Relaxed structures: R-3c RhF3(01-12) on P3121 AlPO4(10-10)

2 cells of RhF3(01-12) on 1 of AlPO4(10-10), with [2-1-10] along [1-210]; the film is strained by +2.5% and +1.1% in the plane and −0.3% along its normal. The learned potential PET-MAD placed the film on the substrate, for up to three pairs of terminations. DFT then relaxed up to 6 Å on each side of the interface, with the rest of the substrate held and the rest of the film rigid, and the same atoms of each slab alone.

The interface (15 Al, 84 F, 60 O, 15 P and 28 Rh atoms), relaxed in r2SCAN+rVV10:
202
Lattice="4.8919 0 0 0 10.8831 0 0 0 64" pbc="T T F"
O 4.5 2.461 7.591
O 2.451 1.32 8.628
P 3.928 1.812 8.756
O 4.664 0.504 9.263
Al 1.43 0.247 9.431
O 3.707 8.447 9.966
O 3.943 2.711 10.06
O 1.906 10.123 10.691
P 2.846 8.904 11.051
O 1.879 7.85 11.637
Al 3.436 2.731 11.655
O 1.774 2.127 11.827
O 3.637 9.487 12.295
O 3.629 4.21 12.479
O 4.44 1.387 12.776
O 4.465 6.528 12.881
P 1.083 1.711 13.127
Al 1.153 7.257 13.058
P 3.583 5.421 13.428
Al 3.459 10.724 13.434
O 2.152 5.903 13.617
O 1.815 0.494 13.684
O 1.104 2.861 14.113
O 1.078 8.542 14.274
O 4.102 4.93 14.784
O 4.196 10.214 14.921
Al 0.189 3.628 15.402
P 0.192 9.069 15.402
O 4.196 7.925 15.883
O 4.102 2.325 16.02
O 1.083 9.581 16.527
O 1.154 4.297 16.677
O 2.153 1.303 17.145
O 1.988 6.586 17.158
P 3.573 1.814 17.354
Al 3.575 7.255 17.357
Al 1.129 0 17.684
P 1.127 5.442 17.686
O 4.434 0.669 17.882
O 4.599 5.953 17.896
O 3.6 2.959 18.364
O 3.529 8.558 18.514
O 1.656 4.93 19.021
O 1.75 10.214 19.157
Al 2.635 3.628 19.639
P 2.638 9.069 19.639
O 1.75 7.925 20.12
O 1.656 2.325 20.256
O 3.529 9.581 20.764
O 3.6 4.297 20.913
O 4.599 1.303 21.381
O 4.434 6.586 21.395
P 1.127 1.814 21.591
Al 1.129 7.255 21.593
Al 3.575 0 21.92
P 3.573 5.442 21.923
O 1.988 0.669 22.119
O 2.153 5.953 22.132
O 1.154 2.959 22.6
O 1.083 8.558 22.75
O 4.102 4.93 23.257
O 4.196 10.214 23.394
Al 0.189 3.628 23.875
P 0.192 9.069 23.875
O 4.196 7.925 24.357
O 4.102 2.325 24.493
O 1.083 9.599 25
O 1.121 4.413 25.118
O 2.147 1.365 25.64
O 1.816 6.764 25.613
P 3.586 1.819 25.843
Al 3.466 7.414 25.863
P 1.088 5.532 26.139
Al 1.166 0.001 26.222
O 4.459 0.694 26.363
O 4.435 5.837 26.484
O 3.665 3.014 26.809
O 3.62 8.657 26.991
O 1.768 5.063 27.417
Al 3.425 4.487 27.62
O 1.962 10.388 27.64
P 2.838 9.257 28.242
O 1.82 8.128 28.58
O 3.761 4.422 29.281
O 3.732 9.657 29.332
O 4.542 6.717 29.443
Al 1.174 7.37 29.971
P 3.744 5.655 30.227
O 2.305 6.113 30.419
F 0.79 8.249 31.411
O 4.481 5.343 31.515
F 0.628 2.558 31.64
F 2.228 10.068 32.734
F 2.965 1.888 32.762
F 2.183 4.597 32.783
F 3.026 7.362 32.789
Rh 1.353 2.885 33.349
Rh 3.803 5.601 33.344
Rh 1.403 8.358 33.335
Rh 3.816 0.216 33.354
F 4.63 3.892 33.922
F 0.554 6.636 33.877
F 4.665 9.361 33.884
F 0.541 1.179 33.956
F 3.013 0.365 35.126
F 2.194 8.551 35.121
F 2.23 3.144 35.155
F 3 5.849 35.155
F 4.676 2.337 36.323
F 0.553 5.062 36.324
F 4.667 7.784 36.322
F 0.558 10.503 36.324
Rh 3.843 0.632 36.91
Rh 1.396 3.357 36.912
Rh 3.835 6.07 36.914
Rh 1.384 8.789 36.912
F 2.22 1.64 37.496
F 3.004 4.363 37.506
F 2.22 7.082 37.496
F 3.004 9.804 37.506
F 4.681 0.863 38.684
F 0.544 3.582 38.684
F 4.681 6.304 38.684
F 0.544 9.024 38.684
F 2.224 0.081 39.86
F 3.004 2.801 39.865
F 2.224 5.522 39.86
F 3.004 8.243 39.865
Rh 3.836 1.092 40.459
Rh 1.391 3.813 40.459
Rh 3.836 6.534 40.459
Rh 1.391 9.255 40.459
F 4.666 4.822 41.047
F 4.666 10.264 41.047
F 0.558 2.103 41.056
F 0.558 7.545 41.056
F 2.99 1.323 42.234
F 2.235 4.045 42.234
F 2.99 6.764 42.234
F 2.235 9.486 42.234
F 0.558 0.542 43.415
F 4.67 3.263 43.41
F 0.558 5.983 43.415
F 4.67 8.704 43.41
Rh 3.837 1.554 44.009
Rh 1.39 4.274 44.009
Rh 3.837 6.995 44.009
Rh 1.39 9.716 44.009
F 2.22 2.563 44.597
F 3.004 5.286 44.606
F 2.22 8.005 44.597
F 3.004 10.727 44.606
F 4.681 1.785 45.784
F 0.544 4.505 45.785
F 4.681 7.227 45.784
F 0.544 9.947 45.785
F 2.224 1.003 46.96
F 3.004 3.724 46.965
F 2.224 6.445 46.96
F 3.004 9.166 46.965
Rh 3.836 2.015 47.559
Rh 1.391 4.736 47.559
Rh 3.836 7.457 47.559
Rh 1.391 10.178 47.559
F 4.666 0.303 48.147
F 4.666 5.745 48.147
F 0.558 3.026 48.156
F 0.558 8.468 48.156
F 2.99 2.246 49.335
F 2.235 4.968 49.334
F 2.99 7.687 49.335
F 2.235 10.409 49.334
F 0.558 1.465 50.516
F 4.67 4.186 50.511
F 0.558 6.906 50.516
F 4.67 9.627 50.511
Rh 3.832 2.477 51.111
Rh 1.386 5.198 51.107
Rh 3.832 7.919 51.111
Rh 1.386 10.639 51.107
F 2.994 0.769 51.7
F 2.22 3.49 51.698
F 2.994 6.211 51.7
F 2.22 8.931 51.698
F 4.697 2.709 52.885
F 0.585 5.429 52.886
F 4.697 8.15 52.885
F 0.585 10.871 52.886
F 2.3 1.916 54.109
F 3.074 4.629 54.106
F 2.3 7.358 54.109
F 3.074 10.071 54.106
Rh 1.479 0.207 54.689
Rh 3.935 2.914 54.678
Rh 1.479 5.649 54.689
Rh 3.935 8.356 54.678
F 4.794 1.237 55.299
F 0.622 3.958 55.316
F 4.794 6.678 55.299
F 0.622 9.399 55.316
F 2.237 0.433 56.386
F 2.237 5.874 56.386

The strained slab of R-3c RhF3(01-12) alone (84 F and 28 Rh atoms), relaxed in r2SCAN+rVV10:
112
Lattice="4.8919 0 0 0 10.8831 0 0 0 38.4" pbc="T T F"
F 0.497 2.678 6.846
F 0.495 8.119 6.845
F 2.86 1.847 7.919
F 2.157 4.58 7.915
F 2.859 7.288 7.919
F 2.158 10.021 7.917
Rh 1.29 2.896 8.535
Rh 1.29 8.338 8.534
Rh 3.725 0.184 8.552
Rh 3.725 5.625 8.552
F 0.454 1.192 9.124
F 4.595 3.931 9.144
F 0.454 6.633 9.123
F 4.595 9.373 9.144
F 2.969 0.384 10.332
F 2.208 3.114 10.337
F 2.968 5.825 10.332
F 2.207 8.555 10.336
F 4.667 2.335 11.519
F 0.556 5.061 11.522
F 4.667 7.777 11.52
F 0.556 10.503 11.522
Rh 3.835 0.624 12.101
Rh 1.389 3.346 12.103
Rh 3.835 6.066 12.101
Rh 1.389 8.787 12.103
F 2.213 1.634 12.688
F 2.997 4.356 12.697
F 2.213 7.076 12.688
F 2.997 9.798 12.697
F 4.674 0.856 13.876
F 0.537 3.576 13.876
F 4.674 6.298 13.876
F 0.537 9.018 13.876
F 2.217 0.074 15.052
F 2.998 2.795 15.057
F 2.217 5.516 15.052
F 2.998 8.237 15.057
Rh 3.829 1.086 15.651
Rh 1.384 3.807 15.651
Rh 3.829 6.528 15.651
Rh 1.384 9.249 15.651
F 0.551 2.097 16.248
F 4.659 4.816 16.238
F 0.551 7.539 16.248
F 4.659 10.258 16.238
F 2.983 1.317 17.426
F 2.228 4.039 17.426
F 2.983 6.758 17.426
F 2.228 9.48 17.426
F 0.551 0.536 18.607
F 4.663 3.257 18.602
F 0.551 5.977 18.607
F 4.663 8.698 18.602
Rh 3.83 1.548 19.201
Rh 1.383 4.268 19.201
Rh 3.83 6.989 19.201
Rh 1.383 9.71 19.201
F 2.213 2.557 19.789
F 2.997 5.279 19.798
F 2.213 7.998 19.789
F 2.997 10.721 19.798
F 4.674 1.779 20.976
F 0.537 4.499 20.977
F 4.674 7.221 20.976
F 0.537 9.94 20.977
F 2.217 0.997 22.152
F 2.998 3.718 22.157
F 2.217 6.439 22.152
F 2.998 9.159 22.157
Rh 3.829 2.009 22.751
Rh 1.384 4.73 22.751
Rh 3.829 7.45 22.751
Rh 1.384 10.172 22.751
F 4.659 0.297 23.339
F 0.551 3.02 23.348
F 4.659 5.739 23.339
F 0.551 8.461 23.348
F 2.983 2.24 24.527
F 2.228 4.961 24.526
F 2.983 7.681 24.527
F 2.228 10.403 24.526
F 0.551 1.459 25.707
F 4.663 4.179 25.703
F 0.551 6.9 25.707
F 4.663 9.621 25.703
Rh 3.825 2.471 26.303
Rh 1.379 5.192 26.299
Rh 3.825 7.913 26.303
Rh 1.379 10.633 26.299
F 2.987 0.763 26.892
F 2.213 3.484 26.89
F 2.987 6.205 26.892
F 2.213 8.925 26.89
F 4.691 2.703 28.077
F 0.578 5.423 28.077
F 4.691 8.144 28.077
F 0.578 10.865 28.077
F 2.293 1.91 29.301
F 3.067 4.623 29.298
F 2.293 7.352 29.301
F 3.067 10.065 29.298
Rh 1.472 0.201 29.881
Rh 3.928 2.908 29.87
Rh 1.472 5.642 29.881
Rh 3.928 8.35 29.87
F 4.787 1.231 30.491
F 0.615 3.951 30.508
F 4.787 6.672 30.491
F 0.615 9.393 30.508
F 2.23 0.427 31.578
F 2.23 5.868 31.578
